Relaxed structures: I4/mmm Sr4P2O(101) on P212121 BaSiO3(001)

2 cells of Sr4P2O(101) on 3 of BaSiO3(001), with [010] along [100]; the film is strained by +0.5% and −4.7% in the plane and +0.8% along its normal. The learned potential PET-MAD placed the film on the substrate, for up to three pairs of terminations. DFT then relaxed up to 6 Å on each side of the interface, with the rest of the substrate held and the rest of the film rigid, and the same atoms of each slab alone.

The interface (18 Ba, 64 O, 20 P, 18 Si and 40 Sr atoms), relaxed in r2SCAN+rVV10:
160
Lattice="4.5694 0 0 0 16.7295 0 0 0 53.76" pbc="T T F"
O 3.473 2.272 6.598
O 3.473 7.848 6.598
O 3.473 13.425 6.598
Ba 1.258 3.793 6.888
Ba 1.258 9.37 6.888
Ba 1.258 14.946 6.888
O 3.467 5.154 7.385
O 3.467 10.731 7.385
O 3.467 16.308 7.385
Si 3.771 1.128 7.654
Si 3.771 6.704 7.654
Si 3.771 12.281 7.654
O 0.84 1.173 8.035
O 0.84 6.749 8.035
O 0.84 12.326 8.035
O 3.126 1.515 9.164
O 3.126 7.092 9.164
O 3.126 12.668 9.164
Si 1.502 1.656 9.483
Si 1.502 7.233 9.483
Si 1.502 12.809 9.483
O 1.205 3.227 9.672
O 1.205 8.803 9.672
O 1.205 14.38 9.672
Ba 3.545 4.535 10.338
Ba 3.545 10.111 10.338
Ba 3.545 15.688 10.338
O 1.159 0.664 10.687
O 1.159 6.241 10.687
O 1.159 11.817 10.687
O 3.412 3.43 12.722
O 3.412 9.006 12.722
O 3.412 14.583 12.722
Ba 1.054 1.756 13.045
Ba 1.054 7.333 13.045
Ba 1.054 12.909 13.045
O 3.398 0.447 13.632
O 3.398 6.024 13.632
O 3.398 11.601 13.632
Si 3.098 4.471 13.896
Si 3.098 10.048 13.896
Si 3.098 15.624 13.896
O 1.476 4.358 14.264
O 1.476 9.934 14.264
O 1.476 15.511 14.264
O 3.761 4.007 15.354
O 3.761 9.584 15.354
O 3.761 15.16 15.354
Si 0.814 3.893 15.723
Si 0.814 9.47 15.723
Si 0.814 15.046 15.723
O 1.114 2.341 15.986
O 1.114 7.917 15.986
O 1.114 13.494 15.986
Ba 3.339 1.032 16.573
Ba 3.339 6.609 16.573
Ba 3.339 12.185 16.573
O 1.127 4.935 16.896
O 1.127 10.512 16.896
O 1.127 16.088 16.896
O 3.396 2.079 18.891
Ba 1.234 3.764 19.123
O 3.691 7.835 19.109
O 3.26 13.157 19.082
O 3.422 5.171 19.161
Ba 1.238 14.93 19.22
Ba 1.278 9.458 19.38
O 3.492 16.215 19.79
Si 3.761 1.045 20.047
Si 3.851 6.481 19.955
O 0.816 1.28 20.335
O 3.501 10.747 20.284
Si 3.605 12.341 20.427
O 0.838 6.154 20.477
O 0.561 12.813 20.871
O 3.1 1.467 21.509
O 3.165 6.627 21.47
Si 1.479 1.443 21.841
Si 1.549 6.797 21.836
O 2.835 12.897 21.806
O 1.205 8.354 21.853
Si 1.294 12.632 22.366
O 1.181 2.85 22.559
O 1.085 0.169 22.718
Ba 3.496 9.42 22.787
Ba 3.357 15.47 22.836
O 1.102 11.153 22.942
Ba 3.742 4.415 23.127
O 1.378 5.901 23.154
O 0.931 13.794 23.422
Sr 0.898 1.725 24.84
Sr 0.568 11.34 25.342
P 3.065 0.016 25.741
Sr 2.136 6.367 25.694
P 4.55 8.5 25.732
Sr 0.688 14.69 25.925
P 0.013 4.117 26.561
P 2.796 12.479 26.955
Sr 2.52 9.457 27.848
Sr 0.209 1.235 28.062
Sr 0.121 6.739 28.249
O 2.405 6.841 28.362
Sr 2.713 15.12 28.423
O 0.437 15.41 28.358
Sr 2.452 4.234 29.134
Sr 0.361 12.468 29.345
P 2.57 1.276 30.221
P 0.252 9.593 30.207
Sr 2.565 7.468 30.747
Sr 0.28 15.833 30.747
P 0.279 5.359 31.369
P 2.564 13.724 31.369
Sr 0.282 2.478 32.254
Sr 2.567 10.843 32.254
Sr 0.28 8.162 33.062
O 2.565 8.158 33.063
O 0.28 16.523 33.063
Sr 2.565 16.526 33.062
Sr 2.564 5.479 33.87
Sr 0.28 13.843 33.87
P 2.566 2.6 34.756
P 0.281 10.964 34.756
Sr 0.28 0.491 35.376
Sr 2.565 8.856 35.376
P 0.279 6.747 35.997
P 2.564 15.111 35.997
Sr 0.282 3.866 36.882
Sr 2.567 12.23 36.882
O 0.28 1.181 37.691
Sr 2.565 1.184 37.69
Sr 0.28 9.549 37.69
O 2.565 9.546 37.691
Sr 2.564 6.866 38.498
Sr 0.28 15.231 38.498
P 2.566 3.987 39.384
P 0.281 12.352 39.384
Sr 0.28 1.878 40.004
Sr 2.565 10.243 40.004
P 0.279 8.134 40.626
P 2.564 16.499 40.626
Sr 0.282 5.253 41.51
Sr 2.567 13.618 41.51
Sr 2.565 2.587 42.31
O 0.281 2.687 42.291
Sr 0.281 10.951 42.31
O 2.565 11.051 42.291
Sr 2.565 8.244 43.061
Sr 0.28 16.609 43.061
P 2.566 5.329 44.007
P 0.281 13.694 44.007
Sr 0.279 3.097 44.709
Sr 2.564 11.462 44.709
P 2.559 1.087 45.068
P 0.274 9.452 45.068
Sr 0.285 6.45 45.753
Sr 2.57 14.814 45.753
O 0.28 4.306 46.876
O 2.564 12.671 46.876
Sr 2.565 3.553 47.099
Sr 0.28 11.918 47.099

The strained slab of I4/mmm Sr4P2O(101) alone (10 O, 20 P and 40 Sr atoms), relaxed in r2SCAN+rVV10:
70
Lattice="4.5694 0 0 0 16.7295 0 0 0 35.84" pbc="T T F"
Sr 2.507 2.755 6.985
Sr 0.222 11.119 6.985
P 2.51 0.054 7.727
Sr 2.51 6.452 7.67
P 0.225 8.419 7.727
Sr 0.226 14.817 7.67
P 0.222 4.075 8.459
P 2.507 12.44 8.459
Sr 0.224 1.153 9.637
Sr 2.509 9.517 9.637
O 2.51 6.661 10.153
Sr 0.225 6.769 10.216
O 0.225 15.025 10.153
Sr 2.51 15.134 10.216
Sr 2.511 4.162 11.008
Sr 0.226 12.527 11.008
P 2.51 1.201 11.985
P 0.226 9.566 11.985
Sr 2.51 7.421 12.527
Sr 0.226 15.786 12.527
P 0.225 5.312 13.148
P 2.509 13.677 13.148
Sr 0.228 2.431 14.033
Sr 2.513 10.796 14.033
Sr 0.226 8.114 14.841
O 2.511 8.111 14.842
O 0.226 16.476 14.842
Sr 2.51 16.479 14.841
Sr 2.51 5.432 15.649
Sr 0.225 13.796 15.649
P 2.511 2.553 16.535
P 0.227 10.917 16.535
Sr 0.226 0.444 17.155
Sr 2.51 8.809 17.155
P 0.225 6.7 17.776
P 2.509 15.064 17.776
Sr 0.228 3.819 18.662
Sr 2.513 12.184 18.662
O 0.226 1.134 19.47
Sr 2.51 1.137 19.469
Sr 0.226 9.502 19.469
O 2.511 9.499 19.47
Sr 2.51 6.819 20.277
Sr 0.225 15.184 20.277
P 2.511 3.94 21.163
P 0.227 12.305 21.163
Sr 0.226 1.831 21.783
Sr 2.51 10.196 21.783
P 0.225 8.087 22.405
P 2.509 16.452 22.405
Sr 0.228 5.206 23.29
Sr 2.513 13.571 23.29
Sr 2.511 2.54 24.089
O 0.226 2.64 24.07
Sr 0.226 10.905 24.089
O 2.511 11.004 24.07
Sr 2.51 8.197 24.84
Sr 0.226 16.562 24.84
P 2.511 5.282 25.787
P 0.227 13.647 25.787
Sr 0.225 3.05 26.489
Sr 2.51 11.415 26.489
P 2.504 1.04 26.847
P 0.22 9.405 26.847
Sr 0.231 6.403 27.532
Sr 2.516 14.767 27.532
O 0.225 4.259 28.655
O 2.51 12.624 28.655
Sr 2.511 3.506 28.878
Sr 0.226 11.871 28.878

The interface (18 Ba, 64 O, 20 P, 18 Si and 40 Sr atoms), relaxed in r2SCAN+rVV10:
160
Lattice="4.5694 0 0 0 16.7295 0 0 0 53.76" pbc="T T F"
O 3.473 2.272 6.704
O 3.473 7.848 6.704
O 3.473 13.425 6.704
Ba 1.258 3.793 6.994
Ba 1.258 9.37 6.994
Ba 1.258 14.946 6.994
O 3.467 5.154 7.491
O 3.467 10.731 7.491
O 3.467 16.308 7.491
Si 3.771 1.128 7.76
Si 3.771 6.704 7.76
Si 3.771 12.281 7.76
O 0.84 1.173 8.141
O 0.84 6.749 8.141
O 0.84 12.326 8.141
O 3.126 1.515 9.27
O 3.126 7.092 9.27
O 3.126 12.668 9.27
Si 1.502 1.656 9.589
Si 1.502 7.233 9.589
Si 1.502 12.809 9.589
O 1.205 3.227 9.778
O 1.205 8.803 9.778
O 1.205 14.38 9.778
Ba 3.545 4.535 10.444
Ba 3.545 10.111 10.444
Ba 3.545 15.688 10.444
O 1.159 0.664 10.793
O 1.159 6.241 10.793
O 1.159 11.817 10.793
O 3.412 3.43 12.828
O 3.412 9.006 12.828
O 3.412 14.583 12.828
Ba 1.054 1.756 13.151
Ba 1.054 7.333 13.151
Ba 1.054 12.909 13.151
O 3.398 0.447 13.738
O 3.398 6.024 13.738
O 3.398 11.601 13.738
Si 3.098 4.471 14.001
Si 3.098 10.048 14.001
Si 3.098 15.624 14.001
O 1.476 4.358 14.37
O 1.476 9.934 14.37
O 1.476 15.511 14.37
O 3.761 4.007 15.46
O 3.761 9.584 15.46
O 3.761 15.16 15.46
Si 0.814 3.893 15.828
Si 0.814 9.47 15.828
Si 0.814 15.046 15.828
O 1.114 2.341 16.091
O 1.114 7.917 16.091
O 1.114 13.494 16.091
Ba 3.339 1.032 16.679
Ba 3.339 6.609 16.679
Ba 3.339 12.185 16.679
O 1.127 4.935 17.002
O 1.127 10.512 17.002
O 1.127 16.088 17.002
O 3.558 2.34 18.991
O 3.251 7.628 19.023
Ba 1.23 9.435 19.296
Ba 1.33 14.935 19.282
Ba 1.245 3.892 19.417
O 3.44 10.763 19.371
O 3.582 13.414 19.418
O 3.517 16.4 19.557
Si 3.856 1.158 20.03
Si 3.785 12.052 20.243
O 3.446 5.201 20.269
Si 3.635 6.796 20.325
O 0.913 1.149 20.406
O 0.656 7.158 20.627
O 0.789 11.871 20.75
O 3.205 1.48 21.525
O 2.931 7.387 21.722
O 3.076 12.059 21.767
Si 1.579 1.498 21.9
O 1.453 14.129 21.986
Si 1.335 7.219 22.132
Si 1.514 12.527 22.103
O 1.179 2.999 22.277
Ba 3.853 15.388 22.438
O 1.367 0.289 22.921
Ba 3.369 4.356 22.867
O 1.008 5.843 22.875
O 0.957 8.516 23.007
O 1.092 11.882 23.512
Ba 3.283 9.96 23.623
Sr 0.504 6.906 25.049
O 4.294 15.146 24.998
Sr 1.986 16.165 25.077
O 2.82 6.14 25.292
Sr 0.251 12.801 25.863
P 0.249 9.734 26.712
Sr 2.576 4.32 26.773
P 2.309 1.42 27.248
Sr 2.603 7.779 27.339
Sr 4.465 15.943 27.443
P 2.253 13.877 27.983
P 0.281 5.551 28.326
Sr 2.479 10.987 28.919
Sr 0.132 2.517 29.177
O 2.493 8.495 29.659
Sr 0.207 8.284 29.823
Sr 2.354 16.551 29.819
O 0.07 16.445 29.856
Sr 2.434 5.559 30.625
Sr 0.149 13.924 30.625
P 2.436 2.68 31.512
P 0.151 11.045 31.512
Sr 0.15 0.572 32.131
Sr 2.435 8.936 32.131
P 0.149 6.827 32.753
P 2.433 15.192 32.753
Sr 0.152 3.946 33.638
Sr 2.437 12.311 33.638
O 0.15 1.262 34.446
Sr 2.435 1.265 34.445
Sr 0.15 9.63 34.445
O 2.435 9.626 34.446
Sr 2.434 6.947 35.253
Sr 0.149 15.312 35.253
P 2.436 4.068 36.14
P 0.151 12.433 36.14
Sr 0.15 1.959 36.759
Sr 2.435 10.324 36.759
P 0.149 8.215 37.381
P 2.433 16.58 37.381
Sr 0.152 5.334 38.266
Sr 2.437 13.699 38.266
O 0.15 2.649 39.074
Sr 2.435 2.652 39.073
Sr 0.15 11.017 39.073
O 2.435 11.014 39.074
Sr 2.434 8.334 39.882
Sr 0.149 16.699 39.882
P 2.436 5.455 40.768
P 0.151 13.82 40.768
Sr 0.15 3.347 41.387
Sr 2.435 11.711 41.387
P 2.433 1.238 42.009
P 0.149 9.603 42.009
Sr 0.151 6.622 42.937
Sr 2.436 14.987 42.937
Sr 2.436 4.015 43.717
Sr 0.151 12.38 43.717
O 0.152 4.129 43.768
O 2.436 12.494 43.768
Sr 0.148 1.279 44.309
Sr 2.433 9.644 44.309
P 2.426 6.724 45.47
P 0.142 15.089 45.47
P 2.434 2.382 46.223
P 0.149 10.747 46.223
Sr 0.155 4.341 46.291
Sr 2.439 12.706 46.291
Sr 0.138 8.047 46.971
Sr 2.423 16.412 46.971

The strained slab of I4/mmm Sr4P2O(101) alone (10 O, 20 P and 40 Sr atoms), relaxed in r2SCAN+rVV10:
70
Lattice="4.5694 0 0 0 16.7295 0 0 0 35.84" pbc="T T F"
Sr 0.017 7.147 6.988
Sr 2.312 15.512 6.989
O 2.301 6.387 7.126
O 0.027 14.752 7.126
Sr 2.292 4.25 8.303
Sr 0.03 12.615 8.302
P 2.321 1.262 8.99
P 0.015 9.626 8.99
Sr 2.303 7.602 9.346
Sr 0.029 15.965 9.347
P 0.016 5.404 10.009
P 2.312 13.768 10.008
Sr 0.023 2.5 10.972
Sr 2.307 10.864 10.973
Sr 0.021 8.165 11.745
Sr 2.31 16.531 11.745
O 2.306 7.971 11.76
O 0.025 16.333 11.761
Sr 2.308 5.463 12.541
Sr 0.023 13.828 12.541
P 2.309 2.584 13.427
P 0.024 10.949 13.427
Sr 0.024 0.475 14.047
Sr 2.308 8.84 14.047
P 0.022 6.731 14.668
P 2.307 15.096 14.668
Sr 0.025 3.85 15.553
Sr 2.31 12.215 15.553
O 0.024 1.165 16.362
Sr 2.308 1.169 16.361
Sr 0.023 9.533 16.361
O 2.308 9.53 16.362
Sr 2.308 6.851 17.169
Sr 0.023 15.215 17.169
P 2.309 3.971 18.055
P 0.024 12.336 18.055
Sr 0.024 1.863 18.675
Sr 2.308 10.228 18.675
P 0.022 8.119 19.297
P 2.307 16.483 19.297
Sr 0.025 5.238 20.181
Sr 2.31 13.602 20.181
O 0.024 2.553 20.99
Sr 2.308 2.556 20.989
Sr 0.023 10.921 20.989
O 2.308 10.918 20.99
Sr 2.308 8.238 21.797
Sr 0.023 16.603 21.797
P 2.309 5.359 22.683
P 0.024 13.724 22.683
Sr 0.024 3.25 23.303
Sr 2.308 11.615 23.303
P 2.307 1.141 23.925
P 0.022 9.506 23.925
Sr 0.025 6.526 24.853
Sr 2.31 14.89 24.853
Sr 2.31 3.919 25.632
Sr 0.025 12.284 25.632
O 0.025 4.032 25.683
O 2.31 12.397 25.683
Sr 0.021 1.183 26.224
Sr 2.306 9.548 26.224
P 2.3 6.628 27.385
P 0.015 14.993 27.385
P 2.308 2.286 28.139
P 0.023 10.651 28.139
Sr 0.028 4.245 28.207
Sr 2.313 12.61 28.207
Sr 0.012 7.951 28.887
Sr 2.297 16.316 28.887
